Relaxed structures from a DFT study of atomic H adsorbed on Ir(111) precovered with 9.7 O per nm²

They can include metastable forms and reference structures, such as a clean host or a free molecule. Learned potentials proposed many of the starting structures, and made any amorphous part.

A slab (HIr96O10), relaxed in rev-vdW-DF2 with the first 64 atoms held:
107
Lattice="10.9144 0 0 -5.4572 9.4522 0 0 0 25" pbc="T T F"
Ir 1.364 0.788 6
Ir 4.093 0.788 6
Ir 6.822 0.788 6
Ir 9.55 0.788 6
Ir 0 3.151 6
Ir 2.729 3.151 6
Ir 5.457 3.151 6
Ir 8.186 3.151 6
Ir -1.364 5.514 6
Ir 1.364 5.514 6
Ir 4.093 5.514 6
Ir 6.822 5.514 6
Ir -2.729 7.877 6
Ir 0 7.877 6
Ir 2.729 7.877 6
Ir 5.457 7.877 6
Ir 0 0 8.228
Ir 2.729 0 8.228
Ir 5.457 0 8.228
Ir 8.186 0 8.228
Ir -1.364 2.363 8.228
Ir 1.364 2.363 8.228
Ir 4.093 2.363 8.228
Ir 6.822 2.363 8.228
Ir -2.729 4.726 8.228
Ir 0 4.726 8.228
Ir 2.729 4.726 8.228
Ir 5.457 4.726 8.228
Ir -4.093 7.089 8.228
Ir -1.364 7.089 8.228
Ir 1.364 7.089 8.228
Ir 4.093 7.089 8.228
Ir 0 1.575 10.456
Ir 2.729 1.575 10.456
Ir 5.457 1.575 10.456
Ir 8.186 1.575 10.456
Ir -1.364 3.938 10.456
Ir 1.364 3.938 10.456
Ir 4.093 3.938 10.456
Ir 6.822 3.938 10.456
Ir -2.729 6.301 10.456
Ir 0 6.301 10.456
Ir 2.729 6.301 10.456
Ir 5.457 6.301 10.456
Ir -4.093 8.665 10.456
Ir -1.364 8.665 10.456
Ir 1.364 8.665 10.456
Ir 4.093 8.665 10.456
Ir 1.364 0.788 12.684
Ir 4.093 0.788 12.684
Ir 6.822 0.788 12.684
Ir 9.55 0.788 12.684
Ir 0 3.151 12.684
Ir 2.729 3.151 12.684
Ir 5.457 3.151 12.684
Ir 8.186 3.151 12.684
Ir -1.364 5.514 12.684
Ir 1.364 5.514 12.684
Ir 4.093 5.514 12.684
Ir 6.822 5.514 12.684
Ir -2.729 7.877 12.684
Ir 0 7.877 12.684
Ir 2.729 7.877 12.684
Ir 5.457 7.877 12.684
Ir 0.021 0.008 14.918
Ir 5.45 0.004 14.913
Ir 8.18 0.007 14.919
Ir 9.555 2.331 14.912
Ir 1.367 2.378 14.888
Ir 4.099 2.359 14.932
Ir 6.83 2.375 14.891
Ir -2.725 4.722 14.935
Ir -0.013 4.732 14.904
Ir 2.735 4.707 14.913
Ir 5.473 4.722 14.89
Ir -1.361 7.066 14.9
Ir 1.393 7.1 14.907
Ir 4.098 7.073 14.917
Ir 6.8 7.104 14.918
Ir -2.71 9.443 14.885
Ir 2.747 1.575 17.117
Ir 1.412 3.904 17.145
Ir -1.347 3.98 17.149
Ir -2.68 6.292 17.148
Ir -0.042 6.267 17.139
Ir 2.754 6.349 17.144
Ir 1.42 8.634 17.145
Ir -1.361 8.706 17.145
Ir 4.102 8.662 17.13
Ir -0.007 1.525 17.17
Ir 5.396 1.521 17.184
Ir 8.23 1.528 17.178
Ir 4.029 3.886 17.186
Ir 6.792 3.909 17.243
Ir 5.451 6.351 17.173
Ir -4.125 8.669 17.168
O 6.83 0.746 18.439
O 0.013 3.136 18.42
O 8.258 3.114 18.443
O 1.379 5.523 18.41
O 4.076 5.517 18.439
O 6.835 5.578 18.44
O -2.725 7.887 18.427
O 0.016 7.864 18.417
O 1.423 0.813 18.46
O 5.381 3.092 18.473
H 4.119 8.66 18.732

A slab (HIr96O10), relaxed in rev-vdW-DF2 with the first 64 atoms held:
107
Lattice="10.9144 0 0 -5.4572 9.4522 0 0 0 25" pbc="T T F"
Ir 1.364 0.788 6
Ir 4.093 0.788 6
Ir 6.822 0.788 6
Ir 9.55 0.788 6
Ir 0 3.151 6
Ir 2.729 3.151 6
Ir 5.457 3.151 6
Ir 8.186 3.151 6
Ir -1.364 5.514 6
Ir 1.364 5.514 6
Ir 4.093 5.514 6
Ir 6.822 5.514 6
Ir -2.729 7.877 6
Ir 0 7.877 6
Ir 2.729 7.877 6
Ir 5.457 7.877 6
Ir 0 0 8.228
Ir 2.729 0 8.228
Ir 5.457 0 8.228
Ir 8.186 0 8.228
Ir -1.364 2.363 8.228
Ir 1.364 2.363 8.228
Ir 4.093 2.363 8.228
Ir 6.822 2.363 8.228
Ir -2.729 4.726 8.228
Ir 0 4.726 8.228
Ir 2.729 4.726 8.228
Ir 5.457 4.726 8.228
Ir -4.093 7.089 8.228
Ir -1.364 7.089 8.228
Ir 1.364 7.089 8.228
Ir 4.093 7.089 8.228
Ir 0 1.575 10.456
Ir 2.729 1.575 10.456
Ir 5.457 1.575 10.456
Ir 8.186 1.575 10.456
Ir -1.364 3.938 10.456
Ir 1.364 3.938 10.456
Ir 4.093 3.938 10.456
Ir 6.822 3.938 10.456
Ir -2.729 6.301 10.456
Ir 0 6.301 10.456
Ir 2.729 6.301 10.456
Ir 5.457 6.301 10.456
Ir -4.093 8.665 10.456
Ir -1.364 8.665 10.456
Ir 1.364 8.665 10.456
Ir 4.093 8.665 10.456
Ir 1.364 0.788 12.684
Ir 4.093 0.788 12.684
Ir 6.822 0.788 12.684
Ir 9.55 0.788 12.684
Ir 0 3.151 12.684
Ir 2.729 3.151 12.684
Ir 5.457 3.151 12.684
Ir 8.186 3.151 12.684
Ir -1.364 5.514 12.684
Ir 1.364 5.514 12.684
Ir 4.093 5.514 12.684
Ir 6.822 5.514 12.684
Ir -2.729 7.877 12.684
Ir 0 7.877 12.684
Ir 2.729 7.877 12.684
Ir 5.457 7.877 12.684
Ir 0.014 0.005 14.918
Ir 2.746 0.012 14.913
Ir 5.447 0.012 14.911
Ir 9.549 2.346 14.908
Ir 1.364 2.362 14.862
Ir 6.827 2.381 14.886
Ir -2.723 4.721 14.936
Ir 0.018 4.739 14.918
Ir 2.721 4.706 14.925
Ir 5.439 4.717 14.887
Ir -1.377 7.082 14.887
Ir 1.371 7.09 14.914
Ir 4.107 7.087 14.887
Ir 6.814 7.088 14.926
Ir 2.721 9.437 14.887
Ir 4.095 2.358 14.951
Ir 8.205 1.554 17.092
Ir -1.405 3.824 17.137
Ir 2.727 6.343 17.096
Ir -4.156 8.656 17.148
Ir 4.089 8.661 17.122
Ir -0.059 1.531 17.177
Ir 2.752 1.541 17.207
Ir 5.455 1.527 17.179
Ir 6.86 3.91 17.164
Ir 1.343 3.958 17.199
Ir 4.083 3.97 17.248
Ir -2.735 6.319 17.18
Ir 0.111 6.313 17.165
Ir 5.419 6.364 17.165
Ir 1.441 8.634 17.153
Ir -1.329 8.722 17.178
O -1.302 5.461 18.338
O 1.312 0.752 18.446
O 6.925 0.775 18.44
O 5.511 3.111 18.445
O 6.788 5.51 18.434
O -2.738 7.925 18.421
O -0.055 3.11 18.464
O 2.693 3.131 18.472
O 4.02 5.634 18.47
O 0.073 7.885 18.463
H 4.064 8.672 18.722

A slab (HIr96O10), relaxed in rev-vdW-DF2 with the first 64 atoms held:
107
Lattice="10.9144 0 0 -5.4572 9.4522 0 0 0 25" pbc="T T F"
Ir 1.364 0.788 6
Ir 4.093 0.788 6
Ir 6.822 0.788 6
Ir 9.55 0.788 6
Ir 0 3.151 6
Ir 2.729 3.151 6
Ir 5.457 3.151 6
Ir 8.186 3.151 6
Ir -1.364 5.514 6
Ir 1.364 5.514 6
Ir 4.093 5.514 6
Ir 6.822 5.514 6
Ir -2.729 7.877 6
Ir 0 7.877 6
Ir 2.729 7.877 6
Ir 5.457 7.877 6
Ir 0 0 8.228
Ir 2.729 0 8.228
Ir 5.457 0 8.228
Ir 8.186 0 8.228
Ir -1.364 2.363 8.228
Ir 1.364 2.363 8.228
Ir 4.093 2.363 8.228
Ir 6.822 2.363 8.228
Ir -2.729 4.726 8.228
Ir 0 4.726 8.228
Ir 2.729 4.726 8.228
Ir 5.457 4.726 8.228
Ir -4.093 7.089 8.228
Ir -1.364 7.089 8.228
Ir 1.364 7.089 8.228
Ir 4.093 7.089 8.228
Ir 0 1.575 10.456
Ir 2.729 1.575 10.456
Ir 5.457 1.575 10.456
Ir 8.186 1.575 10.456
Ir -1.364 3.938 10.456
Ir 1.364 3.938 10.456
Ir 4.093 3.938 10.456
Ir 6.822 3.938 10.456
Ir -2.729 6.301 10.456
Ir 0 6.301 10.456
Ir 2.729 6.301 10.456
Ir 5.457 6.301 10.456
Ir -4.093 8.665 10.456
Ir -1.364 8.665 10.456
Ir 1.364 8.665 10.456
Ir 4.093 8.665 10.456
Ir 1.364 0.788 12.684
Ir 4.093 0.788 12.684
Ir 6.822 0.788 12.684
Ir 9.55 0.788 12.684
Ir 0 3.151 12.684
Ir 2.729 3.151 12.684
Ir 5.457 3.151 12.684
Ir 8.186 3.151 12.684
Ir -1.364 5.514 12.684
Ir 1.364 5.514 12.684
Ir 4.093 5.514 12.684
Ir 6.822 5.514 12.684
Ir -2.729 7.877 12.684
Ir 0 7.877 12.684
Ir 2.729 7.877 12.684
Ir 5.457 7.877 12.684
Ir -0.006 0.014 14.891
Ir 2.747 0.004 14.916
Ir 5.459 0.018 14.891
Ir 9.551 2.348 14.903
Ir 1.379 2.354 14.895
Ir 6.811 2.376 14.922
Ir 0.014 4.739 14.917
Ir 2.723 4.709 14.925
Ir 5.442 4.718 14.888
Ir 8.189 4.706 14.915
Ir -1.378 7.096 14.918
Ir 1.379 7.092 14.905
Ir 4.112 7.087 14.887
Ir 6.817 7.095 14.902
Ir 2.72 9.436 14.885
Ir 4.094 2.363 14.967
Ir 8.225 1.547 17.09
Ir -1.399 3.815 17.127
Ir 0.125 6.322 17.127
Ir 2.74 6.346 17.092
Ir -2.801 6.389 17.124
Ir -4.132 8.64 17.094
Ir 4.093 8.661 17.126
Ir -0.074 1.518 17.179
Ir 2.687 1.543 17.249
Ir 1.325 3.983 17.177
Ir 6.888 3.958 17.174
Ir 5.458 6.391 17.18
Ir -1.379 8.595 17.175
Ir 1.446 8.623 17.177
Ir 5.503 1.546 17.251
Ir 4.106 3.991 17.254
O -1.357 5.505 18.256
O 1.264 0.661 18.459
O 4.091 0.698 18.462
O 6.98 0.759 18.459
O -0.051 3.125 18.469
O 2.665 3.19 18.457
O 5.543 3.186 18.463
O 6.837 5.576 18.469
O 4.047 5.664 18.461
O 0.054 7.834 18.468
H 4.096 8.656 18.725

A slab (HIr96O10), relaxed in rev-vdW-DF2 with the first 64 atoms held:
107
Lattice="10.9144 0 0 -5.4572 9.4522 0 0 0 25" pbc="T T F"
Ir 1.364 0.788 6
Ir 4.093 0.788 6
Ir 6.822 0.788 6
Ir 9.55 0.788 6
Ir 0 3.151 6
Ir 2.729 3.151 6
Ir 5.457 3.151 6
Ir 8.186 3.151 6
Ir -1.364 5.514 6
Ir 1.364 5.514 6
Ir 4.093 5.514 6
Ir 6.822 5.514 6
Ir -2.729 7.877 6
Ir 0 7.877 6
Ir 2.729 7.877 6
Ir 5.457 7.877 6
Ir 0 0 8.228
Ir 2.729 0 8.228
Ir 5.457 0 8.228
Ir 8.186 0 8.228
Ir -1.364 2.363 8.228
Ir 1.364 2.363 8.228
Ir 4.093 2.363 8.228
Ir 6.822 2.363 8.228
Ir -2.729 4.726 8.228
Ir 0 4.726 8.228
Ir 2.729 4.726 8.228
Ir 5.457 4.726 8.228
Ir -4.093 7.089 8.228
Ir -1.364 7.089 8.228
Ir 1.364 7.089 8.228
Ir 4.093 7.089 8.228
Ir 0 1.575 10.456
Ir 2.729 1.575 10.456
Ir 5.457 1.575 10.456
Ir 8.186 1.575 10.456
Ir -1.364 3.938 10.456
Ir 1.364 3.938 10.456
Ir 4.093 3.938 10.456
Ir 6.822 3.938 10.456
Ir -2.729 6.301 10.456
Ir 0 6.301 10.456
Ir 2.729 6.301 10.456
Ir 5.457 6.301 10.456
Ir -4.093 8.665 10.456
Ir -1.364 8.665 10.456
Ir 1.364 8.665 10.456
Ir 4.093 8.665 10.456
Ir 1.364 0.788 12.684
Ir 4.093 0.788 12.684
Ir 6.822 0.788 12.684
Ir 9.55 0.788 12.684
Ir 0 3.151 12.684
Ir 2.729 3.151 12.684
Ir 5.457 3.151 12.684
Ir 8.186 3.151 12.684
Ir -1.364 5.514 12.684
Ir 1.364 5.514 12.684
Ir 4.093 5.514 12.684
Ir 6.822 5.514 12.684
Ir -2.729 7.877 12.684
Ir 0 7.877 12.684
Ir 2.729 7.877 12.684
Ir 5.457 7.877 12.684
Ir 2.732 0.008 14.847
Ir 8.187 0.002 14.857
Ir -1.362 2.363 14.94
Ir 1.348 2.362 14.894
Ir 4.095 2.361 14.917
Ir 6.843 2.374 14.911
Ir 0.003 4.721 14.866
Ir 5.457 4.728 14.856
Ir 8.184 4.72 14.943
Ir -4.088 7.091 14.935
Ir -1.369 7.08 14.883
Ir 1.369 7.079 14.913
Ir 4.114 7.098 14.912
Ir 0.007 9.446 14.924
Ir 5.457 9.446 14.943
Ir 2.725 4.713 14.951
Ir 5.372 1.519 17.148
Ir 2.762 1.585 17.105
Ir 0.042 6.303 17.103
Ir 2.671 6.295 17.129
Ir -1.339 8.684 17.107
Ir 0.032 1.568 17.193
Ir 8.181 1.595 17.191
Ir -1.387 3.941 17.17
Ir 4.086 3.881 17.159
Ir 6.848 3.883 17.203
Ir -2.683 6.32 17.203
Ir 5.488 6.342 17.189
Ir 1.298 8.61 17.174
Ir 4.105 8.614 17.198
Ir -4.091 8.662 17.183
Ir 1.452 3.986 17.267
O 1.468 0.818 18.446
O 6.768 0.76 18.416
O -0.002 3.175 18.421
O 4.079 5.514 18.387
O -1.257 5.551 18.445
O -2.643 7.95 18.449
O 9.543 0.758 18.452
O 5.439 3.084 18.454
O 6.83 5.488 18.453
O 2.681 7.84 18.457
H 1.969 4.304 18.733

A slab (Ir96O10), relaxed in rev-vdW-DF2 with the first 64 atoms held:
106
Lattice="10.9144 0 0 -5.4572 9.4522 0 0 0 25" pbc="T T F"
Ir 1.364 0.788 6
Ir 4.093 0.788 6
Ir 6.822 0.788 6
Ir 9.55 0.788 6
Ir 0 3.151 6
Ir 2.729 3.151 6
Ir 5.457 3.151 6
Ir 8.186 3.151 6
Ir -1.364 5.514 6
Ir 1.364 5.514 6
Ir 4.093 5.514 6
Ir 6.822 5.514 6
Ir -2.729 7.877 6
Ir 0 7.877 6
Ir 2.729 7.877 6
Ir 5.457 7.877 6
Ir 0 0 8.228
Ir 2.729 0 8.228
Ir 5.457 0 8.228
Ir 8.186 0 8.228
Ir -1.364 2.363 8.228
Ir 1.364 2.363 8.228
Ir 4.093 2.363 8.228
Ir 6.822 2.363 8.228
Ir -2.729 4.726 8.228
Ir 0 4.726 8.228
Ir 2.729 4.726 8.228
Ir 5.457 4.726 8.228
Ir -4.093 7.089 8.228
Ir -1.364 7.089 8.228
Ir 1.364 7.089 8.228
Ir 4.093 7.089 8.228
Ir 0 1.575 10.456
Ir 2.729 1.575 10.456
Ir 5.457 1.575 10.456
Ir 8.186 1.575 10.456
Ir -1.364 3.938 10.456
Ir 1.364 3.938 10.456
Ir 4.093 3.938 10.456
Ir 6.822 3.938 10.456
Ir -2.729 6.301 10.456
Ir 0 6.301 10.456
Ir 2.729 6.301 10.456
Ir 5.457 6.301 10.456
Ir -4.093 8.665 10.456
Ir -1.364 8.665 10.456
Ir 1.364 8.665 10.456
Ir 4.093 8.665 10.456
Ir 1.364 0.788 12.684
Ir 4.093 0.788 12.684
Ir 6.822 0.788 12.684
Ir 9.55 0.788 12.684
Ir 0 3.151 12.684
Ir 2.729 3.151 12.684
Ir 5.457 3.151 12.684
Ir 8.186 3.151 12.684
Ir -1.364 5.514 12.684
Ir 1.364 5.514 12.684
Ir 4.093 5.514 12.684
Ir 6.822 5.514 12.684
Ir -2.729 7.877 12.684
Ir 0 7.877 12.684
Ir 2.729 7.877 12.684
Ir 5.457 7.877 12.684
Ir 0.019 0.01 14.913
Ir 2.75 0.012 14.912
Ir 5.441 0.012 14.909
Ir 1.367 2.366 14.861
Ir 6.823 2.384 14.882
Ir 9.55 2.353 14.909
Ir -2.723 4.722 14.938
Ir 0.017 4.74 14.919
Ir 2.719 4.702 14.923
Ir 5.441 4.713 14.888
Ir -1.378 7.081 14.889
Ir 1.365 7.088 14.916
Ir 4.106 7.081 14.878
Ir 6.819 7.084 14.93
Ir 2.715 9.44 14.881
Ir 4.095 2.359 14.952
Ir 8.21 1.547 17.089
Ir -1.406 3.824 17.139
Ir 2.729 6.351 17.095
Ir -4.164 8.656 17.149
Ir 4.091 8.66 17.053
Ir -0.064 1.522 17.185
Ir 2.75 1.543 17.206
Ir 5.457 1.526 17.177
Ir 6.861 3.906 17.167
Ir 1.344 3.958 17.198
Ir 4.083 3.973 17.248
Ir -2.731 6.319 17.182
Ir 0.112 6.31 17.17
Ir 5.413 6.372 17.168
Ir 1.451 8.636 17.157
Ir -1.329 8.726 17.179
O -1.301 5.46 18.346
O 1.313 0.75 18.45
O 6.928 0.773 18.443
O 5.51 3.11 18.445
O 6.785 5.51 18.43
O -2.74 7.927 18.419
O -0.054 3.109 18.463
O 2.692 3.132 18.471
O 4.019 5.64 18.473
O 0.073 7.887 18.461
